Relaxed structures from a DFT study of a Si dangling bond (backed by three O) near the interface of SiO2 on Si0.75Ge0.25(001) strained to Si

They can include metastable forms and reference structures, such as a clean host or a free molecule. Learned potentials proposed many of the starting structures, and made any amorphous part.

A reaction's end (Ge20H6O69Si113), relaxed in r2SCAN:
208
Lattice="10.8886 0 0 0 10.8886 0 0.5327 0.1803 30.2467" pbc="T T T"
O 0.049 0.389 0.145
O 2.811 8.21 0.145
O 8.322 2.73 0.283
Si 4.386 4.122 0.643
Si 1.655 7.116 0.593
Si 3.926 9.334 0.627
Si 9.127 9.106 0.747
Si 1.219 1.357 0.782
Si 7.247 1.571 0.764
Si 9.429 3.822 0.836
Si 7.427 7.4 0.76
Si 2.817 5.447 1.857
Si 2.789 0.052 1.954
Si 5.667 2.77 2.048
Si 8.298 5.552 1.968
Si 0.085 8.211 1.961
Si 5.57 8.238 1.956
Si 8.296 10.863 2.097
Si 0.06 2.733 2.229
Si 4.186 1.417 3.314
Si 4.206 6.802 3.268
Si 1.455 9.565 3.342
Si 1.514 4.152 3.37
Si 6.985 4.161 3.39
Si 9.683 6.828 3.377
Si 6.847 9.584 3.416
Si 9.626 1.314 3.502
Si 2.873 2.784 4.717
Ge 5.531 5.462 4.744
Si 2.864 8.194 4.656
Si 8.287 8.213 4.713
Ge 5.491 0.05 4.786
Si 8.308 2.774 4.771
Ge 0.128 5.464 4.789
Ge 0.119 10.847 4.834
Ge 1.533 6.872 6.148
Ge 6.943 6.855 6.144
Si 4.15 9.52 6.14
Ge 1.516 1.413 6.15
Ge 6.924 1.432 6.17
Si 4.191 4.097 6.161
Si 9.656 4.077 6.178
Si 9.606 9.502 6.187
Si 8.299 5.446 7.522
Si 2.865 5.464 7.541
Si 5.539 8.209 7.524
Si 10.999 8.185 7.54
Si 2.841 10.891 7.532
Si 8.285 10.905 7.541
Si 11.01 2.741 7.555
Si 5.549 2.776 7.552
Si 4.185 1.396 8.87
Si 9.633 1.384 8.914
Si 1.511 4.082 8.891
Si 6.948 4.099 8.903
Si 4.203 6.845 8.909
Si 9.65 6.807 8.88
Si 1.476 9.536 8.894
Si 6.913 9.548 8.89
Si 8.293 8.174 10.217
Si 2.88 2.751 10.268
Si 8.298 2.758 10.292
Ge 11.001 5.415 10.268
Ge 5.57 5.452 10.292
Si 2.848 8.212 10.274
Ge 5.522 10.92 10.266
Ge 10.99 10.876 10.298
Si 9.595 9.48 11.645
Ge 1.533 1.381 11.679
Ge 6.89 1.422 11.699
Si 4.218 4.076 11.693
Si 9.657 4.071 11.703
Ge 1.514 6.798 11.67
Ge 6.978 6.84 11.695
Si 4.166 9.575 11.681
Si 11.038 2.723 13.048
Si 10.937 8.106 13.004
Si 5.557 8.243 12.995
Si 8.221 10.828 12.984
Si 2.91 5.437 13.068
Si 8.335 5.436 13.093
Si 2.858 10.91 13.132
Si 5.536 2.785 13.158
Si 9.606 1.289 14.248
Si 1.423 9.43 14.31
Si 1.556 4.057 14.407
Si 4.271 6.89 14.367
Si 6.881 9.529 14.429
Si 6.98 4.133 14.498
Si 9.65 6.8 14.496
Si 4.186 1.42 14.558
Si 10.899 10.748 15.578
Si 8.377 2.651 15.701
Si 2.812 8.163 15.697
Ge 11.09 5.407 15.816
Ge 5.771 5.735 15.831
Si 8.277 8.219 15.8
Si 3.024 2.969 15.943
Ge 5.581 10.919 15.904
O 1.081 0.894 16.271
Si 10.082 3.61 16.985
Si 7.303 1.16 17.149
Si 4.21 4.599 17.073
Si 1.82 6.572 17.109
Si 3.965 9.612 17.098
Si 9.425 9.754 17.096
Si 0.814 1.991 17.436
O 2.32 2.615 17.446
Ge 6.948 7.164 17.486
O 3.032 5.604 17.64
O 8.374 10.904 17.646
H 3.036 10.532 17.811
O 5.022 3.976 18.339
H 9.654 3.973 18.348
O 1.108 7.215 18.421
O 9.994 8.963 18.419
O 6.806 2.005 18.454
Si 5.357 8.546 18.595
O 11.205 1.16 18.735
Si 6.322 3.407 19.103
O 7.552 4.471 19.144
O 9.595 6.406 19.172
Si 10.635 7.661 19.157
Si 8.015 6.023 19.379
O 5.995 9.81 19.449
O 4.761 7.511 19.732
Si 10.935 1.186 20.326
O 5.843 3.127 20.603
O 9.348 1.123 20.702
O 11.05 8.103 20.653
O 0.687 2.558 20.853
Si 5.682 10.37 20.943
O 4.708 0.764 20.967
O 7.764 6.324 20.971
O 0.73 10.736 20.95
O 3.272 2.886 21.269
Si 4.566 7.647 21.341
Si 4.751 2.305 21.456
O 1.638 4.915 21.537
Si 10.971 9.402 21.611
O 7.073 10.834 21.596
O 3.047 7.232 21.693
Si 8.629 0.216 21.85
Si 1.788 3.3 21.762
O 4.936 9.174 21.754
O 9.398 9.683 21.899
O 5.518 6.647 22.167
Si 7.02 6.117 22.405
Si 2.35 6.009 22.49
O 6.994 4.564 22.883
O 5.285 2.461 22.977
O 0.853 9.106 22.99
O 8.785 0.961 23.268
O 1.462 2.833 23.272
O 3.483 5.18 23.305
O 1.322 6.59 23.577
O 7.673 7.007 23.595
Si 6.235 3.47 23.82
H 1.933 3.224 24.015
Si 0.694 7.97 24.13
O 10.039 7.684 24.402
Si 8.134 1.213 24.718
O 7.277 2.58 24.668
Si 3.923 5.059 24.847
O 5.313 4.254 24.891
Si 8.592 7.255 24.906
O 7.202 10.829 25.129
O 2.714 4.204 25.531
O 4.14 6.513 25.493
O 1.419 8.438 25.481
O 8.663 5.869 25.749
O 9.35 1.424 25.764
O 8.087 8.451 25.883
O 5.567 8.743 25.857
Si 2.522 9.479 26.134
Si 6.941 9.571 26.123
O 0.756 2.645 26.475
Si 4.64 7.61 26.578
Si 10.107 2.284 26.894
Si 2.027 3.573 26.852
O 9.338 3.681 27.132
O 3.347 8.403 27.118
Si 8.962 5.251 27.21
H 1.704 0.331 27.633
O 3.126 2.627 27.564
O 6.914 10.193 27.628
O 5.322 4.146 27.668
O 5.451 6.819 27.74
O 1.628 4.793 27.821
O 10.197 6.076 27.888
O 5.367 1.457 27.995
O 1.184 10.481 27.984
O 7.633 5.374 28.114
O 10.137 1.36 28.231
Si 4.569 2.832 28.263
Si 6.045 5.442 28.347
Si 6.164 0.239 28.717
Si 0.574 5.564 28.77
Si 10.86 10.998 28.97
O 9.905 9.764 29.401
O 1.38 6.753 29.509
O 5.123 10.203 29.544
H 7.665 7.352 29.574
O 7.242 0.943 29.693
O 4.368 3.147 29.844
O 10.874 4.494 29.823
H 2.282 2.302 29.892
O 5.754 5.375 29.947

A reaction's end (Ge20H6O69Si113), relaxed in r2SCAN:
208
Lattice="10.8886 0 0 0 10.8886 0 0.5327 0.1803 30.2467" pbc="T T T"
O 2.818 8.193 0.079
O 8.308 2.714 0.249
Si 4.412 4.117 0.634
Si 1.658 7.097 0.604
Si 3.938 9.318 0.634
Si 1.271 1.27 0.671
Si 7.247 1.562 0.774
Si 9.426 3.788 0.82
Si 7.449 7.389 0.765
Si 9.13 9.125 0.755
Si 2.823 5.42 1.849
Si 2.811 0.042 1.956
Si 8.313 5.529 1.965
Si 0.094 8.215 1.958
Si 5.576 8.204 1.951
Si 0.042 2.608 2.147
Si 5.677 2.768 2.058
Si 8.289 10.86 2.117
Si 4.205 1.402 3.318
Si 1.494 4.07 3.302
Si 4.202 6.78 3.269
Si 1.466 9.558 3.341
Si 6.994 4.155 3.397
Si 9.697 6.811 3.367
Si 6.842 9.559 3.415
Si 9.618 1.294 3.518
Si 2.868 2.763 4.701
Ge 0.136 5.413 4.75
Ge 5.532 5.449 4.748
Si 2.865 8.178 4.656
Si 8.293 8.191 4.706
Ge 5.496 0.028 4.791
Si 8.31 2.765 4.779
Ge 0.123 10.829 4.839
Ge 1.517 1.401 6.15
Ge 1.529 6.836 6.125
Ge 6.943 6.845 6.145
Si 4.147 9.505 6.143
Ge 6.926 1.417 6.171
Si 4.183 4.08 6.152
Si 9.659 4.067 6.178
Si 9.605 9.483 6.186
Si 5.542 2.762 7.547
Si 2.863 5.45 7.537
Si 8.3 5.436 7.521
Si 5.54 8.199 7.527
Si 10.998 8.158 7.527
Si 2.839 10.879 7.533
Si 8.287 10.891 7.542
Si 11.011 2.731 7.555
Si 4.181 1.386 8.871
Si 9.632 1.375 8.914
Si 1.508 4.075 8.893
Si 6.943 4.089 8.898
Si 4.199 6.834 8.907
Si 9.647 6.797 8.881
Si 1.47 9.519 8.886
Si 6.911 9.541 8.893
Si 8.289 8.168 10.219
Si 2.876 2.744 10.27
Si 8.293 2.751 10.29
Ge 5.567 5.444 10.29
Ge 10.998 5.409 10.271
Si 2.844 8.205 10.272
Ge 5.519 10.915 10.27
Ge 10.988 10.865 10.294
Si 9.588 9.479 11.646
Ge 1.526 1.376 11.679
Ge 6.885 1.422 11.703
Si 4.212 4.073 11.694
Si 9.649 4.069 11.704
Ge 1.507 6.798 11.673
Ge 6.97 6.837 11.696
Si 4.158 9.572 11.681
Si 11.031 2.723 13.048
Si 10.93 8.109 13.007
Si 5.549 8.242 12.997
Si 8.216 10.83 12.987
Si 2.904 5.438 13.068
Si 8.328 5.436 13.097
Si 2.851 10.91 13.134
Si 5.53 2.788 13.163
Si 9.598 1.294 14.253
Si 1.411 9.437 14.316
Si 1.547 4.063 14.408
Si 4.261 6.891 14.372
Si 6.871 9.535 14.43
Si 6.969 4.141 14.506
Si 9.64 6.806 14.499
Si 4.176 1.425 14.561
Si 10.889 10.758 15.588
Si 8.366 2.657 15.705
Si 2.798 8.165 15.699
Ge 11.083 5.416 15.818
Ge 5.762 5.748 15.845
Si 8.264 8.226 15.803
Si 3.017 2.979 15.944
Ge 5.57 10.924 15.908
O 1.065 0.896 16.298
Si 10.07 3.623 16.984
Si 4.2 4.608 17.083
Si 1.807 6.581 17.12
Si 3.946 9.618 17.096
Si 9.41 9.763 17.097
Si 7.289 1.169 17.157
Si 0.804 2.011 17.447
O 2.311 2.631 17.445
Ge 6.931 7.191 17.5
O 3.02 5.612 17.649
O 8.361 10.912 17.652
H 3.014 10.544 17.797
H 9.641 3.991 18.345
O 5.008 3.983 18.35
O 1.099 7.226 18.435
O 9.986 8.975 18.417
O 6.794 2.018 18.46
Si 5.333 8.579 18.614
O 11.196 1.217 18.766
Si 6.312 3.42 19.113
O 7.541 4.487 19.14
O 9.586 6.426 19.183
Si 10.626 7.682 19.169
Si 8.004 6.039 19.376
O 5.928 9.875 19.452
O 4.758 7.546 19.762
Si 10.92 1.25 20.356
O 5.842 3.143 20.617
O 9.33 1.198 20.723
O 11.035 8.147 20.661
O 0.675 2.622 20.887
O 4.648 0.82 21.012
O 7.741 6.343 20.963
Si 5.634 10.433 20.952
O 0.697 10.789 20.971
O 3.258 2.998 21.261
Si 4.56 7.691 21.37
Si 4.717 2.371 21.477
O 1.583 4.989 21.643
Si 10.93 9.449 21.616
O 7.036 10.913 21.57
O 3.038 7.282 21.72
Si 8.592 0.269 21.842
Si 1.774 3.368 21.799
O 4.923 9.223 21.773
O 9.348 9.727 21.862
O 5.524 6.702 22.2
Si 7.02 6.139 22.407
Si 2.333 6.093 22.56
O 6.99 4.583 22.877
O 5.226 2.546 23.006
O 0.783 9.171 23.01
O 8.735 0.977 23.279
O 1.494 2.84 23.297
O 3.485 5.264 23.344
O 7.719 7.003 23.585
O 1.364 6.713 23.684
Si 6.215 3.525 23.841
H 1.964 3.223 24.044
Si 0.688 8.087 24.206
O 10.04 7.743 24.496
Si 8.095 1.23 24.733
O 7.231 2.598 24.686
O 5.341 4.376 24.908
Si 3.92 5.132 24.884
Si 8.588 7.254 24.927
O 7.166 10.842 25.155
O 2.742 4.225 25.542
O 1.389 8.664 25.522
O 4.054 6.586 25.571
O 9.336 1.435 25.752
O 8.673 5.856 25.758
O 7.967 8.415 25.878
O 5.441 8.833 25.955
Si 6.88 9.583 26.143
O 0.781 2.67 26.409
Si 1.998 9.953 26.386
Si 4.624 7.623 26.667
Si 2.054 3.563 26.847
Si 10.158 2.257 26.869
O 9.384 3.65 27.154
Si 9.003 5.221 27.208
O 3.343 8.277 27.45
O 3.162 2.636 27.557
O 5.376 4.131 27.665
O 5.549 6.802 27.72
O 0.907 10.029 27.655
O 6.936 10.183 27.655
O 1.658 4.766 27.843
O 10.238 6.064 27.865
O 5.392 1.444 27.99
O 7.694 5.336 28.144
O 10.273 1.281 28.162
Si 4.601 2.824 28.251
Si 6.106 5.417 28.348
H 3.371 8.353 28.42
Si 6.164 0.224 28.727
Si 0.595 5.548 28.767
Si 10.951 10.816 28.774
O 9.855 9.806 29.433
O 1.399 6.742 29.508
O 5.105 10.174 29.528
H 7.695 7.356 29.574
O 7.217 0.911 29.734
O 4.421 3.135 29.835
O 10.875 4.499 29.829
H 2.343 2.408 29.949
O 5.781 5.375 29.945
O 0.97 0.334 30.055

A reaction's end (Ge20H6O69Si113), relaxed in r2SCAN:
208
Lattice="10.8886 0 0 0 10.8886 0 0.5327 0.1803 30.2467" pbc="T T T"
O 8.333 2.711 0.246
O 2.821 8.198 0.152
Si 4.41 4.117 0.635
Si 1.663 7.103 0.594
Si 3.942 9.321 0.628
Si 1.288 1.282 0.71
Si 9.149 9.106 0.745
Si 7.255 1.567 0.76
Si 9.448 3.781 0.834
Si 7.459 7.38 0.757
Si 2.819 5.417 1.844
Si 5.587 8.205 1.94
Si 2.833 0.042 1.969
Si 8.327 5.526 1.964
Si 0.102 8.205 1.964
Si 5.689 2.772 2.051
Si 8.297 10.852 2.093
Si 0.052 2.61 2.176
Si 4.221 1.406 3.323
Si 1.507 4.073 3.316
Si 4.21 6.778 3.257
Si 1.476 9.556 3.341
Si 7.006 4.153 3.395
Si 9.706 6.808 3.374
Si 6.857 9.553 3.406
Si 9.618 1.28 3.517
Si 2.881 2.763 4.708
Ge 5.539 5.449 4.741
Si 2.876 8.174 4.651
Si 8.302 8.189 4.708
Si 8.316 2.758 4.778
Ge 0.145 5.413 4.758
Ge 0.13 10.823 4.839
Ge 5.513 10.913 4.787
Ge 1.525 1.398 6.148
Ge 1.541 6.836 6.128
Ge 6.95 6.842 6.143
Si 4.159 9.503 6.138
Ge 6.935 1.412 6.174
Si 4.196 4.081 6.154
Si 9.668 4.061 6.178
Si 9.615 9.479 6.189
Si 5.553 2.759 7.548
Si 2.874 5.449 7.539
Si 8.308 5.432 7.52
Si 5.548 8.196 7.526
Si 11.009 8.155 7.53
Si 2.849 10.875 7.53
Si 8.297 10.888 7.544
Si 11.02 2.727 7.556
Si 4.189 1.383 8.871
Si 9.642 1.372 8.916
Si 1.518 4.072 8.893
Si 6.953 4.086 8.899
Si 4.209 6.833 8.909
Si 9.656 6.793 8.881
Si 1.481 9.516 8.887
Si 6.92 9.537 8.893
Si 8.299 8.164 10.219
Si 2.886 2.741 10.27
Si 8.303 2.748 10.292
Ge 5.576 5.441 10.291
Ge 11.007 5.405 10.272
Si 2.854 8.202 10.275
Ge 5.528 10.912 10.27
Ge 10.999 10.861 10.296
Si 9.598 9.474 11.646
Ge 1.536 1.373 11.681
Ge 6.894 1.418 11.704
Si 4.222 4.07 11.695
Si 9.659 4.065 11.706
Ge 1.516 6.794 11.674
Ge 6.98 6.834 11.697
Si 4.168 9.569 11.684
Si 10.939 8.105 13.009
Si 5.559 8.238 12.999
Si 8.226 10.825 12.988
Si 11.042 2.72 13.05
Si 2.914 5.434 13.07
Si 8.338 5.433 13.098
Si 2.861 10.906 13.136
Si 5.539 2.784 13.163
Si 9.608 1.29 14.253
Si 1.421 9.433 14.317
Si 1.557 4.059 14.411
Si 4.271 6.888 14.374
Si 6.881 9.53 14.431
Si 6.979 4.137 14.506
Si 9.649 6.802 14.502
Si 4.186 1.421 14.563
Si 10.898 10.753 15.589
Si 8.376 2.653 15.704
Si 2.807 8.161 15.703
Ge 11.092 5.413 15.82
Ge 5.772 5.742 15.846
Si 8.273 8.221 15.807
Si 3.027 2.975 15.949
Ge 5.581 10.92 15.909
O 1.074 0.892 16.299
Si 10.078 3.619 16.985
Si 4.21 4.604 17.086
Si 1.816 6.578 17.125
Si 3.958 9.615 17.098
Si 9.42 9.759 17.099
Si 7.3 1.165 17.156
Si 0.811 2.007 17.447
O 2.319 2.626 17.449
Ge 6.94 7.184 17.504
O 3.03 5.609 17.654
O 8.371 10.908 17.655
H 3.026 10.539 17.802
H 9.648 3.987 18.346
O 5.019 3.982 18.356
O 1.108 7.221 18.442
O 9.996 8.973 18.422
O 6.805 2.015 18.459
Si 5.341 8.571 18.616
O 11.204 1.209 18.765
Si 6.322 3.414 19.115
O 7.55 4.482 19.153
O 9.594 6.424 19.193
Si 10.635 7.679 19.174
Si 8.012 6.035 19.384
O 5.938 9.864 19.459
O 4.759 7.54 19.764
Si 10.923 1.246 20.353
O 5.85 3.124 20.617
O 9.333 1.19 20.719
O 11.044 8.146 20.667
O 0.673 2.619 20.886
O 4.649 0.804 21.018
O 7.749 6.34 20.972
Si 5.641 10.422 20.957
O 0.704 10.789 20.976
O 3.259 2.988 21.239
Si 4.565 7.681 21.372
Si 4.716 2.359 21.47
O 1.59 4.984 21.625
Si 10.936 9.45 21.618
O 7.04 10.909 21.578
O 3.039 7.284 21.726
Si 8.597 0.267 21.844
Si 1.781 3.364 21.786
O 4.936 9.21 21.782
O 9.355 9.726 21.869
O 5.521 6.681 22.198
Si 7.019 6.121 22.409
Si 2.329 6.086 22.55
O 6.996 4.562 22.868
O 5.208 2.542 23.004
O 0.789 9.175 23.018
O 8.743 0.983 23.277
O 1.515 2.84 23.289
O 3.473 5.258 23.344
O 7.705 6.978 23.601
O 1.337 6.7 23.661
Si 6.209 3.514 23.834
H 1.968 3.249 24.034
Si 0.664 8.07 24.187
O 10.017 7.758 24.489
Si 8.092 1.218 24.729
O 7.209 2.574 24.684
O 5.346 4.383 24.895
Si 3.921 5.132 24.881
Si 8.581 7.228 24.938
O 7.189 10.808 25.14
O 2.753 4.212 25.541
O 1.362 8.615 25.519
O 4.036 6.587 25.56
O 8.724 5.822 25.747
O 9.32 1.442 25.757
O 7.954 8.373 25.908
O 5.437 8.84 25.944
Si 6.882 9.567 26.147
H 2.821 10.609 26.077
O 0.757 2.701 26.385
Si 4.541 7.675 26.651
Si 2.143 9.448 26.663
Si 2.034 3.579 26.843
Si 10.156 2.246 26.874
O 9.357 3.621 27.217
Si 8.968 5.199 27.223
O 3.251 8.419 27.292
O 3.113 2.63 27.577
O 6.925 10.198 27.646
O 5.283 4.168 27.651
O 1.627 4.801 27.809
O 5.401 6.849 27.759
O 1.09 9.973 27.778
O 10.179 6.043 27.925
O 5.37 1.461 27.968
O 10.353 1.207 28.109
O 7.601 5.372 28.059
Si 4.566 2.834 28.25
Si 6.018 5.46 28.329
Si 6.155 0.247 28.717
Si 0.579 5.547 28.783
Si 11.024 10.782 28.801
O 9.915 9.761 29.413
O 1.381 6.751 29.506
O 5.105 10.209 29.534
H 7.708 7.33 29.568
O 7.224 0.95 29.697
O 4.421 3.128 29.839
O 10.92 4.47 29.847
O 5.763 5.378 29.935
H 2.345 2.413 29.973
O 0.966 0.35 30.106

A reaction's end (Ge20H6O69Si113), relaxed in r2SCAN:
208
Lattice="10.8886 0 0 0 10.8886 0 0.5327 0.1803 30.2467" pbc="T T T"
O 0.27 0.197 0
O 2.815 8.191 0.178
O 8.342 2.683 0.262
Si 1.661 7.087 0.61
Si 1.257 1.276 0.741
Si 4.396 4.107 0.655
Si 3.939 9.31 0.653
Si 7.259 1.542 0.771
Si 9.451 3.763 0.841
Si 7.44 7.359 0.773
Si 9.122 9.081 0.765
Si 2.819 5.415 1.869
Si 2.817 0.029 1.979
Si 8.32 5.507 1.967
Si 0.088 8.187 1.969
Si 5.581 8.196 1.962
Si 5.682 2.751 2.053
Si 8.294 10.836 2.114
Si 0.062 2.629 2.206
Si 4.209 1.395 3.328
Si 1.508 4.083 3.345
Si 4.206 6.772 3.277
Si 1.463 9.539 3.348
Si 6.998 4.135 3.397
Si 9.694 6.793 3.379
Si 6.849 9.547 3.424
Si 9.623 1.273 3.523
Si 2.878 2.755 4.719
Ge 5.538 5.436 4.747
Si 2.867 8.166 4.662
Si 8.295 8.178 4.715
Si 8.313 2.747 4.781
Ge 0.135 5.414 4.775
Ge 0.126 10.812 4.846
Ge 5.501 10.906 4.796
Ge 1.533 6.834 6.139
Ge 6.944 6.832 6.149
Si 4.149 9.495 6.146
Ge 1.519 1.389 6.154
Ge 6.928 1.405 6.176
Si 4.193 4.073 6.161
Si 9.659 4.053 6.183
Si 9.607 9.471 6.192
Si 2.867 5.441 7.542
Si 8.301 5.424 7.524
Si 5.54 8.187 7.528
Si 11 8.152 7.536
Si 2.841 10.869 7.536
Si 8.289 10.88 7.545
Si 11.012 2.719 7.558
Si 5.548 2.752 7.552
Si 4.183 1.377 8.871
Si 9.633 1.365 8.915
Si 1.51 4.064 8.892
Si 6.946 4.08 8.901
Si 4.201 6.825 8.91
Si 9.649 6.787 8.881
Si 1.472 9.512 8.89
Si 6.912 9.53 8.893
Si 8.291 8.158 10.217
Si 2.878 2.735 10.269
Si 8.295 2.741 10.29
Ge 5.568 5.433 10.29
Ge 11 5.399 10.268
Si 2.844 8.196 10.271
Ge 5.521 10.906 10.268
Ge 10.989 10.857 10.295
Si 9.588 9.471 11.643
Ge 1.528 1.368 11.675
Ge 6.885 1.414 11.701
Si 4.213 4.063 11.693
Si 9.651 4.061 11.697
Ge 1.508 6.789 11.67
Ge 6.971 6.829 11.692
Si 4.158 9.564 11.676
Si 11.033 2.717 13.039
Si 10.932 8.103 13.001
Si 5.547 8.233 12.988
Si 8.215 10.821 12.984
Si 2.906 5.43 13.063
Si 8.328 5.427 13.088
Si 2.853 10.901 13.129
Si 5.529 2.777 13.162
Si 9.599 1.291 14.24
Si 1.416 9.429 14.309
Si 1.548 4.054 14.397
Si 4.263 6.885 14.366
Si 6.861 9.527 14.42
Si 6.968 4.136 14.498
Si 9.639 6.8 14.486
Si 4.175 1.411 14.56
Si 10.891 10.755 15.57
Si 8.362 2.649 15.691
Si 2.805 8.159 15.695
Ge 11.083 5.412 15.798
Ge 5.764 5.744 15.84
Si 8.253 8.215 15.782
Si 3.017 2.971 15.935
Ge 5.563 10.906 15.912
O 1.065 0.88 16.301
Si 10.065 3.624 16.959
Si 7.289 1.158 17.143
Si 4.205 4.595 17.072
Si 1.815 6.564 17.097
Si 3.944 9.599 17.116
Si 9.402 9.756 17.057
Si 0.794 2.018 17.423
O 2.304 2.629 17.435
Ge 6.928 7.196 17.497
O 3.026 5.6 17.64
O 8.361 10.901 17.638
H 3.008 10.529 17.808
O 5.009 3.966 18.341
H 9.649 3.982 18.327
O 1.104 7.205 18.413
O 9.986 8.954 18.364
O 6.8 2.006 18.45
Si 5.351 8.583 18.64
O 11.159 1.252 18.749
Si 6.322 3.411 19.094
O 7.546 4.481 19.112
O 9.584 6.401 19.143
Si 10.617 7.659 19.111
Si 8.002 6.031 19.359
O 5.923 9.907 19.459
O 4.848 7.55 19.828
Si 10.892 1.304 20.337
O 5.87 3.143 20.606
O 11.004 8.143 20.602
O 9.308 1.301 20.733
O 0.692 2.654 20.863
Si 5.607 10.496 20.94
O 0.628 10.81 20.932
O 4.585 0.855 20.987
O 7.758 6.323 20.953
O 3.274 3.068 21.206
Si 4.712 2.406 21.449
Si 4.638 7.731 21.431
Si 10.812 9.464 21.501
O 6.978 0.178 21.552
O 1.61 5.029 21.621
O 9.224 9.747 21.669
Si 8.549 0.328 21.798
Si 1.794 3.407 21.765
O 3.111 7.314 21.764
O 4.939 9.286 21.798
O 5.63 6.809 22.312
Si 7.109 6.161 22.436
Si 2.362 6.117 22.554
O 7.007 4.606 22.901
O 0.573 9.18 22.934
O 5.2 2.585 22.985
O 8.76 0.903 23.286
O 1.54 2.858 23.26
O 3.486 5.29 23.37
O 1.324 6.743 23.618
O 7.957 6.977 23.561
Si 6.213 3.53 23.833
H 1.987 3.256 24.016
Si 0.681 8.124 24.137
O 7.218 2.555 24.637
Si 8.085 1.188 24.723
H 2.065 9.676 24.717
O 10.169 7.772 24.809
O 5.35 4.375 24.913
Si 3.921 5.12 24.911
Si 8.666 7.226 25.004
O 7.158 10.798 25.145
O 1.663 8.931 25.184
O 2.746 4.176 25.526
O 4.005 6.554 25.631
O 9.306 1.419 25.756
O 8.713 5.803 25.79
O 7.934 8.367 25.893
O 5.415 8.806 25.954
Si 6.852 9.55 26.149
O 0.761 2.662 26.375
Si 4.535 7.649 26.707
Si 2.03 3.55 26.836
Si 10.165 2.202 26.874
O 9.378 3.583 27.23
Si 2.619 9.89 27.172
Si 8.978 5.159 27.257
O 3.272 8.363 27.419
O 3.115 2.624 27.583
O 6.899 10.181 27.648
O 5.284 4.156 27.675
O 1.616 4.776 27.794
O 5.464 6.827 27.766
O 5.383 1.468 28.013
O 10.18 6.018 27.952
O 1.181 9.897 28.005
O 10.373 1.145 28.09
O 7.62 5.305 28.111
Si 4.556 2.828 28.274
Si 6.036 5.433 28.356
Si 6.152 0.232 28.734
Si 0.589 5.518 28.793
Si 11.004 10.75 28.876
O 9.859 9.735 29.43
O 1.397 6.707 29.527
H 7.686 7.317 29.584
O 5.1 10.197 29.556
O 7.239 0.908 29.714
H 2.313 2.323 29.929
O 4.376 3.135 29.858
O 10.932 4.432 29.853
O 5.76 5.363 29.96
